Relaxed structures from a DFT study of W on Mo's site at the 1/2⟨111⟩ edge dislocation in Mo (Im-3m)

They can include metastable forms and reference structures, such as a clean host or a free molecule. Learned potentials proposed many of the starting structures, and made any amorphous part.

The defect in the dipole's cell (Mo608W), relaxed in PBEsol with the first 427 atoms held:
609
Lattice="39.4671 0 0 0.48 30.9928 -2.5555 0 0 7.6665" pbc="T T T"
Mo 0.737 15.525 -1.279
Mo 3.352 15.666 -1.283
Mo 16.553 15.688 -1.271
Mo 5.978 15.79 -1.285
Mo 13.926 15.808 -1.269
Mo 8.623 15.868 -1.281
Mo 11.278 15.875 -1.274
Mo 29.684 19.533 -1.282
Mo 27.104 19.623 -1.289
Mo 32.266 19.604 -1.273
Mo 24.531 19.795 -1.278
Mo 34.839 19.768 -1.281
Mo 37.435 19.928 -1.289
Mo 21.933 19.953 -1.27
Mo 0.596 20.058 -1.292
Mo 19.305 20.083 -1.265
Mo 3.249 20.169 -1.292
Mo 16.651 20.191 -1.264
Mo 5.921 20.255 -1.288
Mo 8.605 20.305 -1.281
Mo 11.294 20.31 -1.274
Mo 13.979 20.27 -1.267
Mo 27.971 24.166 -1.327
Mo 25.057 24.304 -1.307
Mo 22.265 24.427 -1.293
Mo 37.087 24.398 -1.264
Mo 19.516 24.539 -1.283
Mo 39.84 24.508 -1.276
Mo 3.116 24.606 -1.279
Mo 16.776 24.633 -1.279
Mo 5.853 24.684 -1.278
Mo 8.585 24.732 -1.278
Mo 11.314 24.739 -1.277
Mo 14.043 24.704 -1.277
Mo 28.253 28.445 -1.284
Mo 31.094 28.434 -1.273
Mo 33.944 28.545 -1.273
Mo 25.401 28.574 -1.285
Mo 22.545 28.731 -1.287
Mo 36.798 28.696 -1.271
Mo 39.632 28.833 -1.274
Mo 19.711 28.874 -1.284
Mo 2.982 28.958 -1.275
Mo 16.897 29.002 -1.282
Mo 5.782 29.067 -1.276
Mo 8.563 29.141 -1.276
Mo 14.105 29.103 -1.283
Mo 11.332 29.156 -1.281
Mo 31.349 24.154 -1.236
Mo 34.287 24.279 -1.249
Mo 7.921 9.15 -0.061
Mo 0.536 0.027 -0.001
Mo 17.433 0.123 -0.001
Mo 3.369 0.162 -0.002
Mo 6.193 0.287 -0.003
Mo 14.602 0.259 -0.001
Mo 8.998 0.365 -0.001
Mo 11.792 0.355 -0.001
Mo 37.024 4.211 -0.005
Mo 0.342 4.321 -0.009
Mo 3.151 4.448 -0.015
Mo 6.005 4.602 -0.018
Mo 14.806 4.567 0.015
Mo 11.882 4.737 0
Mo 8.942 4.756 -0.001
Mo 36.887 8.604 0.007
Mo 39.581 8.703 0.005
Mo 2.783 8.817 0
Mo 5.402 8.957 -0.021
Mo 10.372 9.237 0.008
Mo 36.768 13.08 0.011
Mo 39.395 13.207 0.009
Mo 2.541 13.349 0.006
Mo 5.145 13.5 0.004
Mo 7.76 13.626 0.002
Mo 13.021 13.609 -0.001
Mo 10.391 13.67 0
Mo 34.056 17.456 -0.006
Mo 36.662 17.604 -0.008
Mo 39.271 17.75 -0.011
Mo 2.426 17.883 -0.013
Mo 18.353 17.864 0.012
Mo 5.066 17.995 -0.012
Mo 15.719 17.981 0.014
Mo 7.724 18.072 -0.007
Mo 10.396 18.096 0.002
Mo 13.065 18.064 0.01
Mo 28.889 21.777 -0.039
Mo 31.322 21.8 0.047
Mo 26.404 21.953 -0.046
Mo 33.816 21.99 0.031
Mo 23.836 22.123 -0.01
Mo 36.407 22.143 0.001
Mo 21.19 22.253 0.002
Mo 39.064 22.264 -0.007
Mo 2.286 22.367 -0.008
Mo 15.813 22.448 0.007
Mo 18.508 22.36 0.006
Mo 4.986 22.452 -0.007
Mo 7.693 22.509 -0.004
Mo 10.401 22.529 0.001
Mo 13.109 22.507 0.004
Mo 30.154 26.221 -0.002
Mo 27.205 26.314 -0.014
Mo 33.105 26.345 0.016
Mo 24.314 26.489 -0.017
Mo 35.979 26.508 0.014
Mo 21.483 26.634 -0.013
Mo 38.8 26.642 0.008
Mo 2.124 26.756 0.004
Mo 18.688 26.756 -0.007
Mo 4.898 26.854 0.002
Mo 7.657 26.924 0.001
Mo 10.407 26.95 0
Mo 13.156 26.926 -0.003
Mo 15.914 26.857 -0.004
Mo 32.944 30.681 0
Mo 35.763 30.797 -0.001
Mo 38.594 30.931 -0.001
Mo 12.836 9.119 0.058
Mo 4.847 6.682 1.25
Mo 7.726 6.818 1.226
Mo 26.007 24.257 1.242
Mo 36.157 2.006 1.274
Mo 38.969 2.127 1.272
Mo 2.33 2.26 1.269
Mo 5.179 2.408 1.269
Mo 8.033 2.543 1.271
Mo 13.721 2.477 1.281
Mo 10.875 2.571 1.279
Mo 36.044 6.367 1.277
Mo 38.785 6.46 1.275
Mo 2.066 6.567 1.267
Mo 14.068 6.742 1.31
Mo 11.056 6.852 1.3
Mo 35.934 10.801 1.29
Mo 38.594 10.906 1.29
Mo 1.764 11.03 1.288
Mo 4.369 11.178 1.281
Mo 6.945 11.353 1.271
Mo 12.107 11.42 1.286
Mo 9.524 11.462 1.274
Mo 35.846 15.293 1.283
Mo 38.463 15.43 1.279
Mo 1.608 15.573 1.275
Mo 4.225 15.71 1.271
Mo 6.857 15.822 1.271
Mo 14.804 15.772 1.287
Mo 9.509 15.879 1.276
Mo 12.163 15.86 1.284
Mo 30.546 19.54 1.279
Mo 27.963 19.579 1.267
Mo 25.39 19.734 1.272
Mo 33.125 19.651 1.282
Mo 35.701 19.825 1.271
Mo 22.803 19.905 1.283
Mo 20.184 20.042 1.288
Mo 38.308 19.973 1.265
Mo 1.477 20.097 1.264
Mo 4.138 20.201 1.263
Mo 14.872 20.248 1.29
Mo 17.538 20.157 1.291
Mo 6.814 20.276 1.27
Mo 9.502 20.311 1.276
Mo 12.19 20.302 1.284
Mo 29.027 24.149 1.255
Mo 32.351 24.185 1.327
Mo 35.228 24.321 1.302
Mo 23.188 24.387 1.257
Mo 38.007 24.436 1.286
Mo 1.288 24.542 1.279
Mo 20.43 24.503 1.27
Mo 4.029 24.635 1.277
Mo 17.689 24.604 1.276
Mo 6.765 24.704 1.276
Mo 9.495 24.739 1.278
Mo 12.223 24.732 1.278
Mo 14.953 24.684 1.278
Mo 29.2 28.429 1.274
Mo 26.354 28.522 1.272
Mo 32.042 28.46 1.282
Mo 34.896 28.595 1.284
Mo 23.495 28.68 1.269
Mo 37.745 28.743 1.284
Mo 20.653 28.828 1.27
Mo 1.106 28.876 1.282
Mo 3.917 28.997 1.28
Mo 17.833 28.961 1.272
Mo 6.712 29.097 1.28
Mo 12.255 29.145 1.275
Mo 15.033 29.074 1.272
Mo 9.486 29.154 1.278
Mo 37.95 4.246 2.55
Mo 1.275 4.361 2.545
Mo 4.096 4.495 2.539
Mo 6.971 4.659 2.537
Mo 6.254 9.014 2.521
Mo 8.748 9.203 2.507
Mo 34.926 17.504 2.549
Mo 37.531 17.654 2.547
Mo 0.676 17.796 2.544
Mo 3.303 17.923 2.542
Mo 5.95 18.025 2.544
Mo 29.695 21.763 2.547
Mo 27.233 21.879 2.495
Mo 24.703 22.072 2.538
Mo 0.491 22.3 2.548
Mo 3.185 22.398 2.547
Mo 5.887 22.475 2.549
Mo 25.269 26.432 2.539
Mo 22.421 26.589 2.541
Mo 19.617 26.718 2.547
Mo 1.48 0.072 2.554
Mo 4.312 0.206 2.554
Mo 15.544 0.216 2.554
Mo 7.13 0.321 2.553
Mo 12.727 0.331 2.556
Mo 9.93 0.373 2.554
Mo 35.176 4.148 2.552
Mo 12.871 4.684 2.567
Mo 9.923 4.78 2.555
Mo 37.787 8.635 2.562
Mo 1.008 8.739 2.56
Mo 3.665 8.86 2.552
Mo 13.665 9.045 2.599
Mo 11.18 9.222 2.593
Mo 37.646 13.12 2.566
Mo 0.801 13.253 2.564
Mo 3.409 13.399 2.561
Mo 6.015 13.547 2.559
Mo 13.892 13.569 2.553
Mo 8.635 13.652 2.557
Mo 11.269 13.661 2.556
Mo 32.312 17.377 2.552
Mo 19.227 17.82 2.566
Mo 16.6 17.945 2.569
Mo 13.952 18.041 2.567
Mo 8.614 18.086 2.55
Mo 11.287 18.092 2.56
Mo 32.148 21.854 2.614
Mo 34.668 22.046 2.574
Mo 22.076 22.214 2.556
Mo 37.289 22.186 2.553
Mo 19.405 22.326 2.561
Mo 16.712 22.421 2.562
Mo 8.596 22.52 2.553
Mo 11.304 22.526 2.557
Mo 14.012 22.491 2.56
Mo 31.135 26.246 2.554
Mo 28.195 26.261 2.554
Mo 34.071 26.401 2.572
Mo 36.924 26.555 2.568
Mo 39.732 26.682 2.562
Mo 3.05 26.791 2.558
Mo 16.837 26.826 2.55
Mo 5.819 26.882 2.557
Mo 8.574 26.938 2.556
Mo 11.323 26.948 2.554
Mo 14.074 26.907 2.552
Mo 33.881 30.716 2.556
Mo 36.706 30.841 2.555
Mo 39.539 30.976 2.555
Mo 34.292 1.935 3.829
Mo 37.092 2.045 3.829
Mo 0.443 2.17 3.827
Mo 3.277 2.308 3.824
Mo 14.674 2.425 3.839
Mo 6.132 2.458 3.825
Mo 8.98 2.568 3.826
Mo 11.822 2.555 3.837
Mo 36.957 6.397 3.832
Mo 0.233 6.494 3.828
Mo 2.987 6.605 3.816
Mo 5.788 6.724 3.801
Mo 8.73 6.847 3.791
Mo 36.823 10.834 3.845
Mo 39.476 10.945 3.845
Mo 2.636 11.076 3.842
Mo 5.231 11.236 3.833
Mo 7.805 11.399 3.826
Mo 12.967 11.376 3.841
Mo 10.387 11.468 3.835
Mo 34.094 15.213 3.839
Mo 36.719 15.337 3.837
Mo 39.334 15.478 3.833
Mo 2.48 15.62 3.828
Mo 15.679 15.732 3.841
Mo 5.101 15.752 3.825
Mo 7.739 15.848 3.828
Mo 13.045 15.837 3.841
Mo 10.394 15.881 3.835
Mo 28.822 19.548 3.825
Mo 31.406 19.565 3.838
Mo 26.245 19.673 3.825
Mo 33.982 19.707 3.835
Mo 23.668 19.852 3.836
Mo 36.566 19.879 3.825
Mo 21.06 19.999 3.843
Mo 39.184 20.016 3.82
Mo 2.362 20.134 3.819
Mo 18.423 20.121 3.846
Mo 5.028 20.23 3.821
Mo 15.762 20.221 3.846
Mo 7.709 20.293 3.827
Mo 10.398 20.313 3.834
Mo 13.085 20.288 3.841
Mo 30.25 24.149 3.846
Mo 26.979 24.205 3.786
Mo 24.119 24.346 3.808
Mo 21.346 24.466 3.824
Mo 38.925 24.473 3.838
Mo 2.202 24.575 3.833
Mo 18.602 24.572 3.83
Mo 4.942 24.661 3.832
Mo 7.675 24.72 3.832
Mo 10.405 24.741 3.833
Mo 13.133 24.72 3.833
Mo 15.864 24.66 3.832
Mo 30.148 28.426 3.835
Mo 27.305 28.478 3.828
Mo 32.991 28.498 3.837
Mo 24.448 28.627 3.825
Mo 35.848 28.646 3.84
Mo 21.598 28.781 3.825
Mo 38.689 28.789 3.839
Mo 2.045 28.918 3.836
Mo 18.771 28.919 3.827
Mo 4.851 29.034 3.835
Mo 15.964 29.04 3.828
Mo 7.638 29.122 3.835
Mo 13.179 29.128 3.829
Mo 10.409 29.159 3.832
Mo 12.106 6.833 3.881
Mo 33.33 24.232 3.87
Mo 36.161 24.359 3.853
Mo 2.425 0.117 5.11
Mo 5.254 0.248 5.109
Mo 16.488 0.17 5.109
Mo 8.065 0.348 5.109
Mo 13.663 0.298 5.111
Mo 10.86 0.369 5.109
Mo 36.099 4.179 5.106
Mo 38.878 4.283 5.103
Mo 2.211 4.403 5.099
Mo 5.047 4.546 5.093
Mo 13.843 4.626 5.127
Mo 7.948 4.712 5.099
Mo 10.895 4.772 5.108
Mo 38.685 8.668 5.117
Mo 1.898 8.776 5.114
Mo 4.54 8.907 5.101
Mo 7.095 9.082 5.061
Mo 9.574 9.234 5.087
Mo 35.888 13.042 5.121
Mo 38.521 13.163 5.121
Mo 1.672 13.3 5.119
Mo 4.277 13.45 5.115
Mo 14.762 13.523 5.107
Mo 6.886 13.59 5.114
Mo 12.146 13.64 5.111
Mo 9.513 13.667 5.112
Mo 33.185 17.413 5.106
Mo 35.794 17.554 5.105
Mo 38.4 17.703 5.101
Mo 1.55 17.84 5.099
Mo 17.478 17.906 5.124
Mo 4.184 17.96 5.098
Mo 14.837 18.013 5.123
Mo 6.836 18.051 5.101
Mo 9.504 18.094 5.109
Mo 12.177 18.081 5.118
Mo 28.059 21.819 5.053
Mo 30.495 21.768 5.135
Mo 25.558 22.018 5.081
Mo 35.532 22.096 5.119
Mo 22.958 22.17 5.108
Mo 38.174 22.226 5.106
Mo 1.388 22.334 5.103
Mo 20.299 22.291 5.116
Mo 4.085 22.426 5.103
Mo 17.611 22.392 5.118
Mo 6.79 22.494 5.105
Mo 9.499 22.527 5.11
Mo 12.207 22.519 5.113
Mo 14.913 22.471 5.117
Mo 29.181 26.228 5.112
Mo 32.129 26.291 5.121
Mo 26.233 26.372 5.093
Mo 23.365 26.541 5.095
Mo 35.029 26.457 5.126
Mo 37.864 26.6 5.121
Mo 1.196 26.72 5.116
Mo 20.548 26.677 5.101
Mo 3.974 26.824 5.113
Mo 17.761 26.792 5.105
Mo 6.739 26.905 5.112
Mo 9.491 26.947 5.111
Mo 12.239 26.94 5.108
Mo 14.993 26.884 5.107
Mo 32.009 30.654 5.112
Mo 34.821 30.755 5.111
Mo 37.65 30.886 5.111
Mo 12.011 9.179 5.168
Mo 32.975 21.922 5.159
Mo 6.746 6.771 6.35
Mo 35.223 1.969 6.385
Mo 38.03 2.085 6.383
Mo 1.385 2.214 6.382
Mo 4.227 2.357 6.38
Mo 15.628 2.372 6.396
Mo 7.084 2.505 6.384
Mo 12.77 2.521 6.391
Mo 9.927 2.575 6.386
Mo 37.871 6.428 6.387
Mo 1.149 6.53 6.381
Mo 3.913 6.644 6.367
Mo 13.098 6.794 6.433
Mo 9.837 6.851 6.375
Mo 37.71 10.868 6.401
Mo 0.888 10.987 6.401
Mo 3.505 11.125 6.396
Mo 6.089 11.297 6.385
Mo 13.826 11.325 6.396
Mo 8.665 11.438 6.381
Mo 11.248 11.452 6.396
Mo 34.971 15.251 6.394
Mo 37.592 15.383 6.391
Mo 19.166 15.547 -1.276
Mo 26 4.092 0.002
Mo 28.751 4.053 -0.001
Mo 31.499 4.063 -0.003
Mo 34.255 4.12 -0.003
Mo 23.237 4.172 0.004
Mo 20.457 4.281 0.007
Mo 17.654 4.41 0.012
Mo 26.062 8.509 -0.004
Mo 28.77 8.474 -0.001
Mo 31.478 8.481 0.001
Mo 34.186 8.527 0.005
Mo 23.36 8.578 -0.009
Mo 20.667 8.673 -0.007
Mo 17.996 8.785 -0.002
Mo 15.368 8.926 0.016
Mo 28.785 12.909 -0.006
Mo 31.459 12.916 0.003
Mo 26.12 12.959 -0.013
Mo 34.122 12.977 0.009
Mo 23.472 13.055 -0.014
Mo 20.844 13.179 -0.012
Mo 18.233 13.32 -0.008
Mo 15.631 13.474 -0.004
Mo 28.803 17.34 -0.002
Mo 31.436 17.35 -0.004
Mo 26.179 17.43 0
Mo 23.574 17.576 0.003
Mo 20.969 17.727 0.008
Mo 30.145 30.628 -0.001
Mo 27.348 30.668 -0.002
Mo 24.531 30.783 -0.001
Mo 21.696 30.923 -0.001
Mo 30.588 1.847 1.276
Mo 25.041 1.925 1.281
Mo 27.82 1.854 1.279
Mo 33.363 1.905 1.274
Mo 22.241 2.037 1.281
Mo 19.421 2.17 1.283
Mo 16.58 2.319 1.284
Mo 25.12 6.314 1.277
Mo 27.851 6.268 1.276
Mo 30.578 6.262 1.277
Mo 33.309 6.298 1.277
Mo 22.384 6.395 1.278
Mo 19.643 6.496 1.283
Mo 16.885 6.612 1.296
Mo 27.883 10.699 1.271
Mo 30.571 10.69 1.277
Mo 33.258 10.726 1.285
Mo 22.533 10.842 1.263
Mo 25.201 10.754 1.265
Mo 19.887 10.957 1.265
Mo 17.268 11.094 1.27
Mo 14.681 11.264 1.281
Mo 27.909 15.141 1.271
Mo 30.564 15.122 1.277
Mo 25.268 15.227 1.267
Mo 33.215 15.181 1.283
Mo 22.646 15.357 1.271
Mo 20.036 15.499 1.277
Mo 17.425 15.642 1.283
Mo 21.563 8.639 2.546
Mo 24.259 8.551 2.546
Mo 27.007 12.937 2.544
Mo 24.352 13.019 2.541
Mo 21.719 13.134 2.543
Mo 19.102 13.271 2.546
Mo 18.378 0.075 2.554
Mo 24.16 4.142 2.558
Mo 26.918 4.073 2.556
Mo 29.667 4.05 2.554
Mo 32.417 4.078 2.553
Mo 21.387 4.243 2.561
Mo 18.591 4.364 2.566
Mo 15.761 4.51 2.57
Mo 26.964 8.493 2.552
Mo 29.672 8.472 2.554
Mo 32.38 8.492 2.558
Mo 35.087 8.55 2.561
Mo 18.881 8.745 2.551
Mo 16.235 8.876 2.562
Mo 29.677 12.905 2.553
Mo 32.348 12.931 2.561
Mo 35.006 13.008 2.565
Mo 16.498 13.422 2.551
Mo 29.681 17.331 2.553
Mo 27.051 17.39 2.555
Mo 24.441 17.525 2.558
Mo 21.839 17.678 2.562
Mo 28.282 30.645 2.554
Mo 31.076 30.636 2.555
Mo 25.473 30.74 2.554
Mo 22.642 30.876 2.555
Mo 28.742 1.844 3.834
Mo 25.97 1.896 3.836
Mo 31.511 1.86 3.831
Mo 23.177 1.997 3.836
Mo 20.363 2.124 3.838
Mo 17.529 2.267 3.84
Mo 26.032 6.294 3.831
Mo 28.761 6.26 3.831
Mo 31.489 6.269 3.832
Mo 34.22 6.318 3.832
Mo 23.297 6.366 3.834
Mo 20.557 6.46 3.836
Mo 17.808 6.572 3.846
Mo 26.094 10.732 3.821
Mo 28.78 10.692 3.828
Mo 31.468 10.697 3.835
Mo 34.152 10.747 3.842
Mo 23.421 10.808 3.819
Mo 20.766 10.916 3.82
Mo 18.138 11.046 3.823
Mo 15.54 11.203 3.831
Mo 28.794 15.125 3.828
Mo 31.449 15.134 3.835
Mo 26.146 15.192 3.823
Mo 23.518 15.311 3.825
Mo 20.905 15.451 3.83
Mo 18.296 15.595 3.837
Mo 15.017 6.695 3.86
Mo 19.324 0.027 5.11
Mo 25.081 4.113 5.113
Mo 27.835 4.06 5.112
Mo 30.583 4.054 5.109
Mo 33.335 4.097 5.108
Mo 22.313 4.207 5.115
Mo 19.526 4.322 5.119
Mo 16.71 4.458 5.125
W 25.16 8.528 5.105
Mo 27.869 8.482 5.108
Mo 30.576 8.474 5.111
Mo 33.284 8.508 5.115
Mo 22.459 8.607 5.102
Mo 35.988 8.576 5.117
Mo 19.772 8.708 5.105
Mo 17.113 8.829 5.112
Mo 14.512 8.981 5.139
Mo 27.896 12.92 5.102
Mo 30.568 12.907 5.112
Mo 25.235 12.988 5.097
Mo 33.236 12.951 5.119
Mo 22.593 13.094 5.097
Mo 19.972 13.225 5.1
Mo 17.365 13.371 5.105
Mo 30.558 17.335 5.108
Mo 27.926 17.359 5.11
Mo 25.309 17.476 5.113
Mo 22.706 17.628 5.116
Mo 20.099 17.774 5.12
Mo 29.214 30.631 5.111
Mo 26.411 30.701 5.109
Mo 23.587 30.828 5.11
Mo 20.75 30.971 5.11
Mo 29.665 1.842 6.388
Mo 26.896 1.872 6.391
Mo 32.436 1.88 6.385
Mo 24.11 1.959 6.392
Mo 21.304 2.08 6.392
Mo 18.477 2.218 6.395
Mo 24.208 6.337 6.389
Mo 26.941 6.28 6.387
Mo 29.669 6.259 6.388
Mo 32.398 6.281 6.388
Mo 35.132 6.341 6.388
Mo 21.47 6.426 6.391
Mo 18.727 6.533 6.397
Mo 15.955 6.653 6.412
Mo 26.987 10.712 6.38
Mo 29.675 10.688 6.387
Mo 32.363 10.709 6.393
Mo 24.309 10.78 6.376
Mo 35.044 10.772 6.4
Mo 21.647 10.878 6.375
Mo 19.011 11 6.377
Mo 16.403 11.146 6.384
Mo 29.679 15.12 6.386
Mo 27.026 15.163 6.38
Mo 32.333 15.154 6.393
Mo 24.392 15.267 6.379
Mo 21.775 15.403 6.383

The defect in the perfect supercell (Mo215W), relaxed in PBEsol with the first 40 atoms held:
216
Lattice="21.6841 0 0 10.8421 19.9182 3.8332 0 0 7.6665" pbc="T T T"
Mo 13.553 0 0
Mo 14.456 0 2.556
Mo 14.456 8.853 2.556
Mo 9.035 13.279 2.556
Mo 11.746 13.279 2.556
Mo 14.456 13.279 2.556
Mo 17.167 13.279 2.556
Mo 13.553 2.213 3.833
Mo 13.553 6.639 3.833
Mo 13.553 11.066 3.833
Mo 21.684 15.492 3.833
Mo 24.395 15.492 3.833
Mo 27.105 15.492 3.833
Mo 12.649 0 5.111
Mo 12.649 8.853 5.111
Mo 9.939 13.279 5.111
Mo 12.649 13.279 5.111
Mo 15.36 13.279 5.111
Mo 18.07 13.279 5.111
Mo 23.491 17.705 5.111
Mo 26.202 17.705 5.111
Mo 11.746 11.066 6.389
Mo 14.456 11.066 6.389
Mo 19.877 15.492 6.389
Mo 22.588 15.492 6.389
Mo 25.298 15.492 6.389
Mo 28.009 15.492 6.389
Mo 13.553 8.853 7.667
Mo 10.842 13.279 7.667
Mo 13.553 13.279 7.667
Mo 16.263 13.279 7.667
Mo 24.395 17.705 7.667
Mo 12.649 11.066 8.944
Mo 15.36 11.066 8.944
Mo 20.781 15.492 8.944
Mo 23.491 15.492 8.944
Mo 26.202 15.492 8.944
Mo 28.912 15.492 8.944
Mo 22.588 17.705 10.222
Mo 25.298 17.705 10.222
Mo 0 0 0.001
Mo 2.711 -0.001 0.001
Mo 5.422 0 0.001
Mo 8.133 0 0.001
Mo 10.842 0 0
Mo 16.263 0 0
Mo 18.974 0 0
Mo 1.807 2.212 1.28
Mo 4.518 2.214 1.278
Mo 7.229 2.213 1.278
Mo 9.94 2.213 1.278
Mo 12.65 2.213 1.278
Mo 15.36 2.213 1.278
Mo 18.07 2.213 1.278
Mo 20.78 2.212 1.279
Mo 4.518 6.64 1.278
Mo 7.229 6.64 1.278
Mo 9.939 6.64 1.278
Mo 12.65 6.64 1.278
Mo 15.36 6.64 1.278
Mo 18.07 6.639 1.278
Mo 20.779 6.641 1.279
Mo 23.491 6.641 1.28
Mo 0.903 -0.001 2.557
Mo 3.615 0 2.556
Mo 6.325 0 2.556
Mo 9.036 0 2.556
Mo 11.746 0 2.556
Mo 17.167 0 2.556
Mo 19.877 0 2.556
Mo 3.616 4.426 2.559
Mo 6.327 4.426 2.558
Mo 9.036 4.426 2.555
Mo 11.746 4.426 2.555
Mo 14.456 4.426 2.556
Mo 17.167 4.426 2.556
Mo 19.877 4.426 2.556
Mo 22.588 4.426 2.555
Mo 6.325 8.852 2.556
Mo 9.036 8.853 2.556
Mo 11.746 8.853 2.556
Mo 17.167 8.853 2.556
Mo 19.877 8.853 2.556
Mo 22.587 8.854 2.557
Mo 25.299 8.854 2.556
Mo 19.877 13.279 2.555
Mo 22.588 13.279 2.556
Mo 25.298 13.279 2.555
Mo 28.009 13.279 2.556
Mo 2.711 2.211 3.834
Mo 5.422 2.213 3.834
Mo 8.133 2.213 3.833
Mo 10.843 2.213 3.833
Mo 16.263 2.213 3.833
Mo 18.974 2.213 3.834
Mo 21.684 2.213 3.834
Mo 5.422 6.64 3.834
Mo 8.133 6.64 3.833
Mo 10.843 6.64 3.833
Mo 16.263 6.64 3.833
Mo 18.974 6.64 3.834
Mo 21.684 6.64 3.834
Mo 24.395 6.642 3.834
Mo 8.132 11.066 3.834
Mo 10.842 11.066 3.833
Mo 16.263 11.066 3.833
Mo 18.974 11.066 3.833
Mo 21.684 11.066 3.834
Mo 24.395 11.066 3.834
Mo 27.105 11.067 3.833
Mo 10.842 15.492 3.834
Mo 13.553 15.492 3.834
Mo 16.263 15.492 3.833
Mo 18.974 15.492 3.834
Mo 29.816 15.492 3.833
Mo 1.807 0 5.112
Mo 4.519 -0.001 5.111
Mo 7.229 0 5.111
Mo 9.939 0 5.111
Mo 15.36 0 5.111
Mo 18.07 0 5.112
Mo 20.781 0.001 5.112
Mo 4.519 4.426 5.114
Mo 7.229 4.427 5.111
Mo 9.939 4.426 5.111
Mo 12.65 4.426 5.111
Mo 15.36 4.426 5.111
Mo 18.07 4.426 5.111
Mo 20.78 4.426 5.111
Mo 23.491 4.427 5.11
Mo 7.229 8.854 5.111
Mo 9.939 8.853 5.111
Mo 15.36 8.853 5.111
Mo 18.07 8.853 5.111
Mo 20.781 8.852 5.112
Mo 23.491 8.854 5.111
Mo 26.203 8.854 5.111
Mo 7.228 13.279 5.111
Mo 20.781 13.279 5.111
Mo 23.491 13.279 5.111
Mo 26.202 13.279 5.111
Mo 9.939 17.705 5.111
Mo 12.649 17.705 5.112
Mo 15.36 17.705 5.112
Mo 18.07 17.705 5.111
Mo 20.781 17.705 5.111
Mo 28.912 17.705 5.111
Mo 3.616 2.212 6.389
Mo 6.327 2.212 6.389
Mo 9.036 2.213 6.389
Mo 11.746 2.213 6.389
Mo 14.456 2.213 6.389
Mo 17.167 2.213 6.389
Mo 19.877 2.213 6.389
Mo 22.589 2.213 6.39
Mo 3.616 6.642 6.388
Mo 6.327 6.641 6.389
Mo 9.036 6.64 6.389
Mo 11.746 6.64 6.389
Mo 14.456 6.64 6.389
Mo 17.167 6.639 6.389
Mo 19.877 6.64 6.389
Mo 22.589 6.639 6.39
Mo 6.325 11.066 6.389
Mo 9.036 11.066 6.389
Mo 17.167 11.066 6.389
Mo 19.877 11.066 6.389
Mo 22.588 11.066 6.389
Mo 25.299 11.066 6.389
Mo 9.035 15.492 6.389
Mo 11.746 15.492 6.389
Mo 14.456 15.492 6.389
Mo 17.167 15.492 6.389
W 2.712 4.426 7.668
Mo 5.425 4.427 7.667
Mo 8.134 4.426 7.667
Mo 10.843 4.426 7.667
Mo 13.553 4.426 7.667
Mo 16.263 4.426 7.667
Mo 18.973 4.426 7.667
Mo 21.682 4.427 7.667
Mo 5.422 8.853 7.667
Mo 8.132 8.853 7.667
Mo 10.843 8.853 7.667
Mo 16.263 8.853 7.667
Mo 18.974 8.853 7.667
Mo 21.684 8.853 7.667
Mo 24.395 8.855 7.667
Mo 8.132 13.279 7.667
Mo 18.974 13.279 7.667
Mo 21.684 13.279 7.666
Mo 24.395 13.279 7.667
Mo 27.105 13.279 7.667
Mo 10.842 17.705 7.667
Mo 13.553 17.705 7.667
Mo 16.263 17.705 7.667
Mo 18.974 17.705 7.667
Mo 21.684 17.705 7.667
Mo 27.105 17.705 7.667
Mo 29.816 17.705 7.667
Mo 7.228 11.066 8.944
Mo 9.939 11.066 8.945
Mo 18.07 11.066 8.944
Mo 20.781 11.066 8.944
Mo 23.491 11.066 8.945
Mo 26.202 11.066 8.945
Mo 9.939 15.492 8.945
Mo 12.649 15.492 8.945
Mo 15.36 15.492 8.945
Mo 18.07 15.492 8.944
Mo 11.746 17.705 10.223
Mo 14.457 17.705 10.222
Mo 17.167 17.705 10.223
Mo 19.877 17.705 10.222
Mo 28.009 17.705 10.222
Mo 30.719 17.705 10.222
